Relaxed crystal structures

LiGdGe28Te6Se24 (Pm), relaxed in r2SCAN:
{"group": "Pm", "cell": {"a": 13.56, "b": 11.99, "c": 10.752, "beta": 121.81}, "sites": [["Gd", "1a", -0.0029, 0, -0.005], ["Ge", "1a", 0.1892, 0, 0.8321], ["Ge", "1a", 0.7905, 0, 0.2264], ["Ge", "1a", 0.4102, 0, 0.6439], ["Ge", "1a", 0.5843, 0, 0.4046], ["Te", "1a", 0.0061, 0, 0.5039], ["Se", "1a", 0.2001, 0, 0.2865], ["Se", "1a", 0.7988, 0, 0.7004], ["Se", "1a", 0.4061, 0, 0.1117], ["Se", "1a", 0.6055, 0, 0.8926], ["Ge", "2c", -0.0048, 0.3394, 0.0368], ["Ge", "2c", 0.2209, 0.3437, 0.8425], ["Ge", "2c", 0.7935, 0.3401, 0.2294], ["Ge", "2c", 0.4021, 0.3311, 0.645], ["Ge", "2c", 0.612, 0.3358, 0.4354], ["Te", "2c", 0.0021, 0.3313, 0.5028], ["Se", "2c", 0.1957, 0.3363, 0.2833], ["Se", "2c", 0.8019, 0.334, 0.6936], ["Se", "2c", 0.4041, 0.3301, 0.0953], ["Se", "2c", 0.5969, 0.3361, 0.8908], ["Li", "1b", 0.5051, 0.5, 0.0521], ["Ge", "1b", 0.6955, 0.5, 0.8354], ["Ge", "1b", 0.2914, 0.5, 0.2214], ["Ge", "1b", 0.9083, 0.5, 0.639], ["Ge", "1b", 0.1132, 0.5, 0.4476], ["Te", "1b", 0.5021, 0.5, 0.4995], ["Se", "1b", 0.7053, 0.5, 0.2968], ["Se", "1b", 0.3047, 0.5, 0.7159], ["Se", "1b", 0.8994, 0.5, 0.103], ["Se", "1b", 0.1113, 0.5, 0.8911], ["Ge", "2c", 0.4973, 0.1662, 0.0422], ["Ge", "2c", 0.7023, 0.1701, 0.837], ["Ge", "2c", 0.2895, 0.1693, 0.221], ["Ge", "2c", 0.8942, 0.1674, 0.6371], ["Ge", "2c", 0.1161, 0.1662, 0.4397], ["Te", "2c", 0.4958, 0.1693, 0.4949], ["Se", "2c", 0.6995, 0.1653, 0.2896], ["Se", "2c", 0.3059, 0.166, 0.6983], ["Se", "2c", 0.9002, 0.1734, 0.0884], ["Se", "2c", 0.0932, 0.1631, 0.8871]]}

NaGdGe28Te6Se24 (P1), relaxed in r2SCAN:
{"group": "P1", "cell": {"a": 13.257, "b": 12.94, "c": 9.864, "alpha": 89.56, "beta": 117.49, "gamma": 89.65}, "sites": [["Gd", "1a", 0.9898, -0.0035, 0.9844], ["Ge", "1a", 0.178, 0.0354, 0.7656], ["Ge", "1a", 0.7795, 0.0346, 0.1689], ["Ge", "1a", 0.3919, 0.0272, 0.5975], ["Ge", "1a", 0.5796, 0.0213, 0.351], ["Te", "1a", 0.9815, 0.0007, 0.4714], ["Se", "1a", 0.1901, -0.0057, 0.275], ["Se", "1a", 0.7882, -0.0073, 0.6868], ["Se", "1a", 0.3932, -0.0069, 0.0868], ["Se", "1a", 0.5748, -0.0003, 0.8692], ["Ge", "1a", 0.4942, 0.1935, -0.0053], ["Ge", "1a", 0.7003, 0.1933, 0.802], ["Ge", "1a", 0.296, 0.1996, 0.1897], ["Ge", "1a", 0.8938, 0.1896, 0.6065], ["Ge", "1a", 0.1068, 0.1937, 0.3927], ["Te", "1a", 0.4883, 0.1678, 0.4762], ["Se", "1a", 0.6778, 0.1628, 0.2597], ["Se", "1a", 0.2793, 0.1665, 0.6716], ["Se", "1a", 0.8807, 0.1594, 0.0751], ["Se", "1a", 0.0758, 0.1603, 0.8627], ["Ge", "1a", 0.0144, 0.3645, 0.0249], ["Ge", "1a", 0.2116, 0.3611, 0.8201], ["Ge", "1a", 0.8135, 0.3752, 0.2152], ["Ge", "1a", 0.4076, 0.3568, 0.6256], ["Ge", "1a", 0.6275, 0.3631, 0.4239], ["Te", "1a", 0.0007, 0.3347, 0.5], ["Se", "1a", 0.1988, 0.3309, 0.289], ["Se", "1a", 0.7952, 0.327, 0.6996], ["Se", "1a", 0.3981, 0.3285, 0.0948], ["Se", "1a", 0.5873, 0.3247, 0.8883], ["Na", "1a", 0.5129, 0.5087, 0.0199], ["Ge", "1a", 0.7266, 0.5398, 0.8434], ["Ge", "1a", 0.3265, 0.5402, 0.2354], ["Ge", "1a", 0.9224, 0.5232, 0.6484], ["Ge", "1a", 0.1244, 0.5239, 0.4253], ["Te", "1a", 0.5206, 0.5019, 0.5302], ["Se", "1a", 0.7209, 0.5043, 0.3196], ["Se", "1a", 0.3059, 0.4919, 0.7183], ["Se", "1a", 0.9249, 0.5035, 0.13], ["Se", "1a", 0.1089, 0.494, 0.9166], ["Ge", "1a", 1.0053, 0.6954, 1.0032], ["Ge", "1a", 0.2105, 0.693, 0.8116], ["Ge", "1a", 0.7852, 0.681, 0.1996], ["Ge", "1a", 0.397, 0.692, 0.611], ["Ge", "1a", 0.5984, 0.6902, 0.3893], ["Te", "1a", 0.0177, 0.6664, 0.5275], ["Se", "1a", 0.225, 0.6658, 0.3374], ["Se", "1a", 0.8244, 0.6668, 0.7415], ["Se", "1a", 0.4193, 0.6706, 0.1369], ["Se", "1a", 0.6237, 0.6686, 0.9263], ["Ge", "1a", 0.4865, 0.8598, 0.9791], ["Ge", "1a", 0.6861, 0.8643, 0.7893], ["Ge", "1a", 0.2935, 0.8591, 0.183], ["Ge", "1a", 0.8759, 0.8545, 0.576], ["Ge", "1a", 0.0941, 0.8582, 0.3712], ["Te", "1a", 0.498, 0.8361, 0.5019], ["Se", "1a", 0.7015, 0.8248, 0.3008], ["Se", "1a", 0.3028, 0.8276, 0.7136], ["Se", "1a", 0.9136, 0.8292, 0.1083], ["Se", "1a", 0.1024, 0.8321, 0.9021]]}

NaGdGe28Te6Se24 (Pm), relaxed in r2SCAN:
{"group": "Pm", "cell": {"a": 14.233, "b": 12.02, "c": 10.379, "beta": 120.4}, "sites": [["Gd", "1a", 0.9989, 0, 1.0048], ["Ge", "1a", 0.1629, 0, 0.8032], ["Ge", "1a", 0.7626, 0, 0.1841], ["Ge", "1a", 0.3623, 0, 0.5804], ["Ge", "1a", 0.5735, 0, 0.3905], ["Te", "1a", 1.0006, 0, 0.5029], ["Se", "1a", 0.2112, 0, 0.2969], ["Se", "1a", 0.8095, 0, 0.7165], ["Se", "1a", 0.4145, 0, 0.1229], ["Se", "1a", 0.6152, 0, 0.9042], ["Ge", "2c", 0.4934, 0.1656, 0.039], ["Ge", "2c", 0.7027, 0.1665, 0.8399], ["Ge", "2c", 0.301, 0.1757, 0.2271], ["Ge", "2c", 0.8946, 0.1677, 0.6472], ["Ge", "2c", 0.0978, 0.1648, 0.4225], ["Te", "2c", 0.497, 0.1697, 0.4992], ["Se", "2c", 0.6878, 0.1646, 0.2716], ["Se", "2c", 0.2853, 0.1645, 0.6685], ["Se", "2c", 0.8946, 0.1733, 0.0857], ["Se", "2c", 0.0862, 0.1622, 0.8867], ["Ge", "2c", 0.9669, 0.3373, 0.0026], ["Ge", "2c", 0.1787, 0.3505, 0.7859], ["Ge", "2c", 0.763, 0.339, 0.1903], ["Ge", "2c", 0.3636, 0.3238, 0.5884], ["Ge", "2c", 0.5741, 0.3354, 0.3776], ["Te", "2c", -0.0011, 0.3319, 0.4986], ["Se", "2c", 0.216, 0.3357, 0.3115], ["Se", "2c", 0.8171, 0.3361, 0.7222], ["Se", "2c", 0.4112, 0.322, 0.1157], ["Se", "2c", 0.612, 0.335, 0.9073], ["Na", "1b", 0.4875, 0.5, -0.0064], ["Ge", "1b", 0.6957, 0.5, 0.8376], ["Ge", "1b", 0.2969, 0.5, 0.2351], ["Ge", "1b", 0.8979, 0.5, 0.6384], ["Ge", "1b", 0.0925, 0.5, 0.4185], ["Te", "1b", 0.5004, 0.5, 0.4916], ["Se", "1b", 0.6962, 0.5, 0.2865], ["Se", "1b", 0.2801, 0.5, 0.6867], ["Se", "1b", 0.8896, 0.5, 0.0901], ["Se", "1b", 0.0974, 0.5, 0.8747]]}

Ge5TeSe4 (Pm), relaxed in r2SCAN:
{"group": "Pm", "cell": {"a": 14.505, "b": 3.926, "c": 10.742, "beta": 121.69}, "sites": [["Ge", "1a", 0.968, 0, 0.995], ["Ge", "1a", 0.1645, 0, 0.7913], ["Ge", "1a", 0.765, 0, 0.1717], ["Ge", "1a", 0.3632, 0, 0.5848], ["Ge", "1a", 0.5813, 0, 0.3852], ["Te", "1a", 0.0008, 0, 0.4964], ["Se", "1a", 0.2184, 0, 0.3077], ["Se", "1a", 0.8184, 0, 0.7201], ["Se", "1a", 0.4257, 0, 0.1154], ["Se", "1a", 0.6136, 0, 0.8969], ["Ge", "1b", 0.4982, 0.5, 0.03], ["Ge", "1b", 0.6979, 0.5, 0.8302], ["Ge", "1b", 0.2957, 0.5, 0.2316], ["Ge", "1b", 0.895, 0.5, 0.6418], ["Ge", "1b", 0.0963, 0.5, 0.4211], ["Te", "1b", 0.5015, 0.5, 0.4838], ["Se", "1b", 0.6916, 0.5, 0.2544], ["Se", "1b", 0.2842, 0.5, 0.6594], ["Se", "1b", 0.8911, 0.5, 0.0722], ["Se", "1b", 0.0873, 0.5, 0.8688]]}

GdAgGe28Te6Se24 (Pm), relaxed in r2SCAN:
{"group": "Pm", "cell": {"a": 14.232, "b": 12.001, "c": 10.37, "beta": 120.91}, "sites": [["Gd", "1a", 1.0002, 0, 0.0038], ["Ge", "1a", 0.1641, 0, 0.8052], ["Ge", "1a", 0.7618, 0, 0.183], ["Ge", "1a", 0.3648, 0, 0.587], ["Ge", "1a", 0.5746, 0, 0.3909], ["Te", "1a", 0.0005, 0, 0.5018], ["Se", "1a", 0.2112, 0, 0.2997], ["Se", "1a", 0.8095, 0, 0.7131], ["Se", "1a", 0.4132, 0, 0.1207], ["Se", "1a", 0.613, 0, 0.9004], ["Ge", "2c", 0.4905, 0.1659, 0.0366], ["Ge", "2c", 0.7004, 0.1678, 0.8363], ["Ge", "2c", 0.2979, 0.1761, 0.2272], ["Ge", "2c", 0.8938, 0.1674, 0.6446], ["Ge", "2c", 0.0977, 0.1647, 0.4211], ["Te", "2c", 0.4977, 0.1687, 0.4997], ["Se", "2c", 0.6878, 0.1655, 0.2702], ["Se", "2c", 0.2872, 0.1651, 0.673], ["Se", "2c", 0.8965, 0.1724, 0.0871], ["Se", "2c", 0.0872, 0.1625, 0.8871], ["Ge", "2c", 0.9706, 0.3339, 0.0056], ["Ge", "2c", 0.1821, 0.3537, 0.7818], ["Ge", "2c", 0.7598, 0.3396, 0.1839], ["Ge", "2c", 0.3662, 0.3273, 0.5984], ["Ge", "2c", 0.5752, 0.3326, 0.3815], ["Te", "2c", 0.9984, 0.3335, 0.4934], ["Se", "2c", 0.2168, 0.3366, 0.3156], ["Se", "2c", 0.8185, 0.3364, 0.7241], ["Se", "2c", 0.4093, 0.3209, 0.1174], ["Se", "2c", 0.6078, 0.3341, 0.9002], ["Ag", "1b", 0.4671, 0.5, 0.0067], ["Ge", "1b", 0.6857, 0.5, 0.8261], ["Ge", "1b", 0.2941, 0.5, 0.2361], ["Ge", "1b", 0.8986, 0.5, 0.6401], ["Ge", "1b", 0.0698, 0.5, 0.381], ["Te", "1b", 0.5021, 0.5, 0.4949], ["Se", "1b", 0.6814, 0.5, 0.2608], ["Se", "1b", 0.2982, 0.5, 0.712], ["Se", "1b", 0.895, 0.5, 0.0967], ["Se", "1b", 0.0985, 0.5, 0.873]]}

GdGe39AsTe7Se32 (P1), relaxed in r2SCAN:
{"group": "P1", "cell": {"a": 13.682, "b": 12.586, "c": 13.215, "alpha": 113.47, "beta": 77.32, "gamma": 93.57}, "sites": [["Gd", "1a", 0.2815, 0.8929, 0.9915], ["Ge", "1a", 0.0143, 0.0022, 0.0172], ["Ge", "1a", 0.1116, 0.3134, 0.0195], ["Ge", "1a", 0.2128, 0.6042, 0.0218], ["Ge", "1a", 0.4168, 0.2136, 0.0117], ["Ge", "1a", 0.5184, 0.4985, 0.0182], ["Ge", "1a", 0.6121, 0.8007, 0.0156], ["Ge", "1a", 0.7106, 0.1048, 0.0234], ["Ge", "1a", 0.8077, 0.3881, 0.0156], ["Ge", "1a", 0.9039, 0.7038, 0.0135], ["Te", "1a", 0.4891, 1.006, -0.001], ["Te", "1a", 0.9888, 0.5021, 0.0027], ["Se", "1a", 0.1848, 0.1051, 0.0164], ["Se", "1a", 0.2789, 0.4163, 0.0196], ["Se", "1a", 0.38, 0.7084, 0.0145], ["Se", "1a", 0.5832, 0.3139, 0.0188], ["Se", "1a", 0.6855, 0.6105, 0.0167], ["Se", "1a", 0.7787, 0.9132, 0.0172], ["Se", "1a", 0.884, 0.2078, 0.0183], ["Se", "1a", 0.0815, 0.81, 0.0118], ["Ge", "1a", 0.7736, -0.01, 0.2325], ["Ge", "1a", 0.8736, 0.2864, 0.2324], ["Ge", "1a", 0.9751, 0.5892, 0.2389], ["Ge", "1a", 0.0656, 0.8854, 0.2431], ["Ge", "1a", 0.1724, 0.1987, 0.2365], ["Ge", "1a", 0.2743, 0.4922, 0.2363], ["Ge", "1a", 0.3713, 0.788, 0.2283], ["Ge", "1a", 0.4742, 0.0861, 0.2328], ["Ge", "1a", 0.5631, 0.3865, 0.2518], ["Ge", "1a", 0.671, 0.6965, 0.2331], ["Te", "1a", 0.2427, 1.0046, 0.2523], ["Te", "1a", 0.7427, 0.5023, 0.2495], ["Se", "1a", 0.943, 0.0956, 0.2319], ["Se", "1a", 0.0418, 0.3996, 0.2349], ["Se", "1a", 0.139, 0.7028, 0.2449], ["Se", "1a", 0.3413, 0.3016, 0.2308], ["Se", "1a", 0.4438, 0.5988, 0.2356], ["Se", "1a", 0.539, 0.8985, 0.2315], ["Se", "1a", 0.6406, 0.1991, 0.2429], ["Se", "1a", 0.8429, 0.7985, 0.2283], ["Ge", "1a", 0.513, -0.0029, 0.5152], ["Ge", "1a", 0.6077, 0.3032, 0.5161], ["Ge", "1a", 0.7035, 0.5995, 0.5219], ["Ge", "1a", 0.8082, 0.8897, 0.5136], ["Ge", "1a", 0.9109, 0.2114, 0.512], ["Ge", "1a", 0.0145, 0.5012, 0.5166], ["Ge", "1a", 0.1106, 0.802, 0.5194], ["Ge", "1a", 0.2113, 0.1057, 0.5253], ["Ge", "1a", 0.326, 0.3997, 0.5104], ["Ge", "1a", 0.4225, 0.6853, 0.4997], ["Te", "1a", 0.9891, 0.006, 0.5029], ["As", "1a", 0.4936, 0.5024, 0.4997], ["Se", "1a", 0.6778, 0.11, 0.5155], ["Se", "1a", 0.7764, 0.4122, 0.5153], ["Se", "1a", 0.8799, 0.7077, 0.5149], ["Se", "1a", 0.0812, 0.3109, 0.5119], ["Se", "1a", 0.1817, 0.6108, 0.5168], ["Se", "1a", 0.277, 0.9134, 0.5189], ["Se", "1a", 0.3862, 0.2096, 0.5149], ["Se", "1a", 0.5824, 0.8039, 0.5089], ["Ge", "1a", 0.2694, 0.9943, 0.732], ["Ge", "1a", 0.3742, 0.286, 0.728], ["Ge", "1a", 0.4746, 0.5813, 0.716], ["Ge", "1a", 0.5644, 0.8794, 0.7305], ["Ge", "1a", 0.6672, 0.1978, 0.7292], ["Ge", "1a", 0.7702, 0.4888, 0.7295], ["Ge", "1a", 0.8691, 0.7853, 0.7286], ["Ge", "1a", 0.9744, 0.0882, 0.7368], ["Ge", "1a", 0.0658, 0.3826, 0.731], ["Ge", "1a", 0.1635, 0.6936, 0.7315], ["Te", "1a", 0.7407, 0.003, 0.7458], ["Te", "1a", 0.2428, 0.5026, 0.7467], ["Se", "1a", 0.4414, 0.0942, 0.73], ["Se", "1a", 0.5385, 0.4006, 0.7322], ["Se", "1a", 0.6381, 0.7004, 0.7393], ["Se", "1a", 0.8379, 0.3003, 0.7278], ["Se", "1a", 0.9394, 0.596, 0.731], ["Se", "1a", 0.0368, 0.9001, 0.736], ["Se", "1a", 0.1387, 0.2033, 0.7431], ["Se", "1a", 0.3306, 0.8055, 0.741]]}

NaGdGe38Te8Se32 (P1), relaxed in r2SCAN:
{"group": "P1", "cell": {"a": 13.164, "b": 13.237, "c": 13.213, "alpha": 114.37, "beta": 78.53, "gamma": 90.47}, "sites": [["Gd", "1a", 0.3606, 0.7966, 0.2408], ["Na", "1a", 0.8463, 0.7855, 0.7566], ["Ge", "1a", 0.993, 0.0205, 0.0184], ["Ge", "1a", 0.1034, 0.2902, 0.0123], ["Ge", "1a", 0.1928, 0.6235, 0.0138], ["Ge", "1a", 0.3049, 0.8941, 0.0084], ["Ge", "1a", 0.3854, 0.2209, 0.0104], ["Ge", "1a", 0.5048, 0.4827, 0.0016], ["Ge", "1a", 0.6094, 0.8247, 0.0162], ["Ge", "1a", 0.7137, 0.0886, 0.0223], ["Ge", "1a", 0.7865, 0.4056, 0.0004], ["Ge", "1a", 0.9051, 0.6953, 0.0171], ["Se", "1a", 0.1769, 0.0927, 0.987], ["Se", "1a", 0.2823, 0.3754, 0.987], ["Se", "1a", 0.3769, 0.7029, 0.9951], ["Te", "1a", 0.4934, 0.9862, 0.987], ["Se", "1a", 0.57, 0.2926, 0.984], ["Se", "1a", 0.6852, 0.5635, 0.9853], ["Se", "1a", 0.784, 0.9038, 1.0046], ["Se", "1a", 0.8921, 0.1747, 0.9955], ["Te", "1a", 0.984, 0.4841, 0.982], ["Se", "1a", 0.0849, 0.7709, 0.9872], ["Ge", "1a", 0.7686, 0.0302, 0.263], ["Ge", "1a", 0.875, 0.3042, 0.2658], ["Ge", "1a", 0.9578, 0.633, 0.2705], ["Ge", "1a", 0.0718, 0.909, 0.2593], ["Ge", "1a", 0.156, 0.2357, 0.2564], ["Ge", "1a", 0.2709, 0.5002, 0.2613], ["Ge", "1a", 0.4833, 0.1002, 0.2692], ["Ge", "1a", 0.5575, 0.419, 0.2539], ["Ge", "1a", 0.6794, 0.708, 0.2667], ["Se", "1a", 0.9532, 0.1063, 0.2379], ["Se", "1a", 0.0547, 0.3903, 0.2333], ["Se", "1a", 0.1534, 0.7155, 0.2371], ["Te", "1a", 0.2593, 0.0053, 0.2419], ["Se", "1a", 0.3451, 0.3089, 0.2309], ["Se", "1a", 0.4553, 0.5835, 0.2302], ["Se", "1a", 0.5531, 0.9053, 0.236], ["Se", "1a", 0.6646, 0.1871, 0.2448], ["Te", "1a", 0.7565, 0.4969, 0.2363], ["Se", "1a", 0.8633, 0.7836, 0.237], ["Ge", "1a", 0.491, 0.0156, 0.5139], ["Ge", "1a", 0.6053, 0.2896, 0.5173], ["Ge", "1a", 0.6925, 0.6229, 0.5209], ["Ge", "1a", 0.7993, 0.8997, 0.5121], ["Ge", "1a", 0.8849, 0.2223, 0.5128], ["Ge", "1a", 0.002, 0.4909, 0.5081], ["Ge", "1a", 0.0847, 0.8232, 0.5191], ["Ge", "1a", 0.2147, 0.0948, 0.5205], ["Ge", "1a", 0.2861, 0.4124, 0.5004], ["Ge", "1a", 0.3958, 0.691, 0.518], ["Se", "1a", 0.7208, 0.1166, 0.4896], ["Se", "1a", 0.8268, 0.4004, 0.4853], ["Se", "1a", 0.915, 0.7256, 0.4903], ["Te", "1a", 0.0195, 0.0106, 0.495], ["Se", "1a", 0.1129, 0.3164, 0.4757], ["Se", "1a", 0.2275, 0.5907, 0.4848], ["Se", "1a", 0.3188, 0.9169, 0.488], ["Se", "1a", 0.434, 0.1926, 0.4897], ["Te", "1a", 0.5155, 0.5024, 0.4888], ["Se", "1a", 0.6306, 0.793, 0.4832], ["Ge", "1a", 0.2179, 0.0047, 0.7666], ["Ge", "1a", 0.3348, 0.2775, 0.7662], ["Ge", "1a", 0.4346, 0.6075, 0.7551], ["Ge", "1a", 0.5392, 0.872, 0.7503], ["Ge", "1a", 0.6184, 0.2022, 0.7607], ["Ge", "1a", 0.7248, 0.4812, 0.7638], ["Ge", "1a", 0.9319, 0.0921, 0.7746], ["Ge", "1a", 0.0169, 0.3976, 0.7459], ["Ge", "1a", 0.1301, 0.6781, 0.7644], ["Se", "1a", 0.4484, 0.1003, 0.7341], ["Se", "1a", 0.5529, 0.389, 0.7365], ["Se", "1a", 0.6411, 0.7021, 0.7344], ["Te", "1a", 0.7438, -0.0007, 0.7443], ["Se", "1a", 0.84, 0.3065, 0.7307], ["Se", "1a", 0.9603, 0.577, 0.7303], ["Se", "1a", 0.0399, 0.912, 0.7371], ["Se", "1a", 0.1637, 0.1795, 0.74], ["Te", "1a", 0.2473, 0.4924, 0.7358], ["Se", "1a", 0.3572, 0.7761, 0.7346]]}

GdGe39SbTe8Se31 (P1), relaxed in r2SCAN:
{"group": "P1", "cell": {"a": 13.277, "b": 13.283, "c": 13.261, "alpha": 115.64, "beta": 81.02, "gamma": 90.59}, "sites": [["Gd", "1a", 0.3617, 0.7982, 0.2405], ["Sb", "1a", 0.5735, 0.9057, 0.2445], ["Ge", "1a", 1.0062, 0.0272, 0.0191], ["Ge", "1a", 0.117, 0.2981, 0.0151], ["Ge", "1a", 0.1963, 0.6268, 0.0156], ["Ge", "1a", 0.3102, 0.8996, 0.0122], ["Ge", "1a", 0.3956, 0.2288, 0.0112], ["Ge", "1a", 0.5189, 0.4939, 0.0062], ["Ge", "1a", 0.6064, 0.822, 0.01], ["Ge", "1a", 0.7227, 0.0961, 0.0217], ["Ge", "1a", 0.7959, 0.4101, 0.0054], ["Ge", "1a", 0.9158, 0.6976, 0.0169], ["Se", "1a", 0.1867, 0.0982, 0.9864], ["Se", "1a", 0.2925, 0.3804, 0.9868], ["Se", "1a", 0.3824, 0.7079, 0.9952], ["Te", "1a", 0.4985, 0.99, 0.9884], ["Se", "1a", 0.5788, 0.3015, 0.9858], ["Se", "1a", 0.6985, 0.5666, 0.9839], ["Se", "1a", 0.7847, 0.8993, 0.9861], ["Se", "1a", 0.9022, 0.176, 0.9937], ["Te", "1a", 0.993, 0.4881, 0.9831], ["Se", "1a", 0.0937, 0.773, 0.9849], ["Ge", "1a", 0.7496, 0.0208, 0.2726], ["Ge", "1a", 0.8554, 0.2924, 0.2659], ["Ge", "1a", 0.9435, 0.6193, 0.2659], ["Ge", "1a", 0.0558, 0.8872, 0.2558], ["Ge", "1a", 0.1383, 0.2252, 0.2596], ["Ge", "1a", 0.2511, 0.4941, 0.2638], ["Ge", "1a", 0.4582, 0.0933, 0.2775], ["Ge", "1a", 0.5346, 0.4146, 0.2529], ["Ge", "1a", 0.6522, 0.6988, 0.2647], ["Se", "1a", 0.9752, 0.1194, 0.2367], ["Se", "1a", 0.08, 0.4011, 0.2351], ["Se", "1a", 0.1622, 0.7141, 0.2336], ["Te", "1a", 0.267, 0.01, 0.246], ["Se", "1a", 0.3638, 0.3208, 0.2312], ["Se", "1a", 0.4804, 0.5995, 0.2324], ["Se", "1a", 0.6869, 0.191, 0.2415], ["Te", "1a", 0.766, 0.5014, 0.2388], ["Se", "1a", 0.8819, 0.7884, 0.234], ["Ge", "1a", 0.4816, 0.0141, 0.5143], ["Ge", "1a", 0.5968, 0.2841, 0.5166], ["Ge", "1a", 0.6867, 0.6199, 0.512], ["Ge", "1a", 0.7942, 0.8835, 0.5036], ["Ge", "1a", 0.877, 0.2166, 0.5116], ["Ge", "1a", -0.0095, 0.4858, 0.511], ["Ge", "1a", 0.0753, 0.8149, 0.5196], ["Ge", "1a", 0.2071, 0.0883, 0.5182], ["Ge", "1a", 0.2757, 0.4053, 0.4982], ["Ge", "1a", 0.3858, 0.6853, 0.5185], ["Se", "1a", 0.7112, 0.1126, 0.4906], ["Se", "1a", 0.8183, 0.3913, 0.4864], ["Se", "1a", 0.9061, 0.7169, 0.4881], ["Te", "1a", 0.0157, -0.0008, 0.4916], ["Se", "1a", 0.1029, 0.3131, 0.4788], ["Se", "1a", 0.2186, 0.5835, 0.4865], ["Se", "1a", 0.3139, 0.9147, 0.4875], ["Se", "1a", 0.4242, 0.1903, 0.4954], ["Te", "1a", 0.5082, 0.5017, 0.4894], ["Se", "1a", 0.6205, 0.787, 0.4819], ["Ge", "1a", 0.2159, 0.0049, 0.7665], ["Ge", "1a", 0.3321, 0.2763, 0.767], ["Ge", "1a", 0.4238, 0.6072, 0.7587], ["Ge", "1a", 0.5298, 0.8759, 0.7526], ["Ge", "1a", 0.6115, 0.2072, 0.7647], ["Ge", "1a", 0.7277, 0.4784, 0.763], ["Ge", "1a", 0.8126, 0.8075, 0.7661], ["Ge", "1a", 0.9371, 0.0879, 0.7738], ["Ge", "1a", 0.0139, 0.3968, 0.7466], ["Ge", "1a", 0.1239, 0.6762, 0.7643], ["Se", "1a", 0.4466, 0.1039, 0.7394], ["Se", "1a", 0.5566, 0.3826, 0.735], ["Se", "1a", 0.645, 0.7093, 0.732], ["Te", "1a", 0.7485, 0.9925, 0.7399], ["Se", "1a", 0.8406, 0.3051, 0.7292], ["Se", "1a", 0.9573, 0.5737, 0.7321], ["Se", "1a", 0.0413, 0.9102, 0.7384], ["Se", "1a", 0.1639, 0.1777, 0.739], ["Te", "1a", 0.2461, 0.4922, 0.734], ["Se", "1a", 0.3558, 0.7751, 0.7361]]}

GdGe39SbTe8Se31 (P1), relaxed in r2SCAN:
{"group": "P1", "cell": {"a": 13.835, "b": 12.608, "c": 13.309, "alpha": 113.71, "beta": 77.29, "gamma": 93.97}, "sites": [["Gd", "1a", 0.4948, 0.5025, 1.0008], ["Sb", "1a", 0.2872, 0.3919, -0.0042], ["Ge", "1a", 0.0161, -0.0062, 0.017], ["Ge", "1a", 0.1099, 0.2806, 0.0091], ["Ge", "1a", 0.215, 0.5993, 0.0181], ["Ge", "1a", 0.3129, 0.8908, 0.0129], ["Ge", "1a", 0.4101, 0.2078, 0.0174], ["Ge", "1a", 0.615, 0.8042, 0.0217], ["Ge", "1a", 0.7094, 0.1025, 0.0284], ["Ge", "1a", 0.8098, 0.3871, 0.014], ["Ge", "1a", 0.9121, 0.7054, 0.0115], ["Te", "1a", 0.4897, 0.0006, 0.0047], ["Te", "1a", 0.9904, 0.4998, 0.0007], ["Se", "1a", 0.1839, 0.0985, 0.0166], ["Se", "1a", 0.388, 0.7044, 0.0193], ["Se", "1a", 0.577, 0.3059, 0.0134], ["Se", "1a", 0.6841, 0.6128, 0.0144], ["Se", "1a", 0.779, 0.9155, 0.0227], ["Se", "1a", 0.8783, 0.2057, 0.02], ["Se", "1a", 0.0799, 0.8065, 0.0144], ["Ge", "1a", 0.7768, 0.9879, 0.2343], ["Ge", "1a", 0.8759, 0.2835, 0.231], ["Ge", "1a", 0.9801, 0.5789, 0.2306], ["Ge", "1a", 0.066, 0.8739, 0.2309], ["Ge", "1a", 0.1727, 0.1916, 0.231], ["Ge", "1a", 0.2808, 0.4831, 0.227], ["Ge", "1a", 0.3771, 0.785, 0.2358], ["Ge", "1a", 0.4737, 0.0859, 0.2382], ["Ge", "1a", 0.564, 0.3817, 0.2309], ["Ge", "1a", 0.6713, 0.6941, 0.2266], ["Te", "1a", 0.2433, -0.0047, 0.244], ["Te", "1a", 0.7414, 0.5005, 0.2443], ["Se", "1a", 0.9446, 0.0936, 0.2301], ["Se", "1a", 0.0441, 0.3896, 0.2252], ["Se", "1a", 0.1417, 0.6938, 0.2352], ["Se", "1a", 0.3414, 0.296, 0.2323], ["Se", "1a", 0.4433, 0.5973, 0.2381], ["Se", "1a", 0.5411, 0.899, 0.2376], ["Se", "1a", 0.6361, 0.2027, 0.2453], ["Se", "1a", 0.8415, 0.7966, 0.2268], ["Ge", "1a", 0.5105, 1.0062, 0.5216], ["Ge", "1a", 0.6095, 0.3022, 0.5184], ["Ge", "1a", 0.7077, 0.6061, 0.5241], ["Ge", "1a", 0.8075, 0.8927, 0.516], ["Ge", "1a", 0.911, 0.211, 0.5111], ["Ge", "1a", 0.0152, 0.5007, 0.5144], ["Ge", "1a", 0.1119, 0.8007, 0.5166], ["Ge", "1a", 0.2139, 0.1031, 0.5186], ["Ge", "1a", 0.3094, 0.3889, 0.5121], ["Ge", "1a", 0.4087, 0.7141, 0.5171], ["Te", "1a", 0.986, 0.0066, 0.5024], ["Te", "1a", 0.4868, 0.5074, 0.5051], ["Se", "1a", 0.677, 0.1155, 0.5211], ["Se", "1a", 0.7722, 0.4162, 0.5192], ["Se", "1a", 0.879, 0.7116, 0.5191], ["Se", "1a", 0.0795, 0.3114, 0.5118], ["Se", "1a", 0.1795, 0.6126, 0.5186], ["Se", "1a", 0.2777, 0.9141, 0.5175], ["Se", "1a", 0.3813, 0.2087, 0.5129], ["Se", "1a", 0.576, 0.8164, 0.5172], ["Ge", "1a", 0.2712, 0.9926, 0.7324], ["Ge", "1a", 0.3661, 0.2901, 0.7389], ["Ge", "1a", 0.4705, 0.5968, 0.7357], ["Ge", "1a", 0.5629, 0.8869, 0.7352], ["Ge", "1a", 0.6704, 0.2017, 0.7334], ["Ge", "1a", 0.773, 0.4927, 0.7323], ["Ge", "1a", 0.8729, 0.7881, 0.7302], ["Ge", "1a", 0.9755, 0.0879, 0.7326], ["Ge", "1a", 0.0651, 0.3813, 0.731], ["Ge", "1a", 0.1687, 0.6988, 0.732], ["Te", "1a", 0.7402, 0.0069, 0.748], ["Te", "1a", 0.2403, 0.5034, 0.7448], ["Se", "1a", 0.4378, 0.1013, 0.7359], ["Se", "1a", 0.5305, 0.4102, 0.7454], ["Se", "1a", 0.6364, 0.7054, 0.7398], ["Se", "1a", 0.8393, 0.3034, 0.7269], ["Se", "1a", 0.9411, 0.597, 0.7275], ["Se", "1a", 0.0388, 0.9002, 0.7306], ["Se", "1a", 0.1399, 0.2009, 0.7353], ["Se", "1a", 0.3369, 0.8045, 0.7316]]}
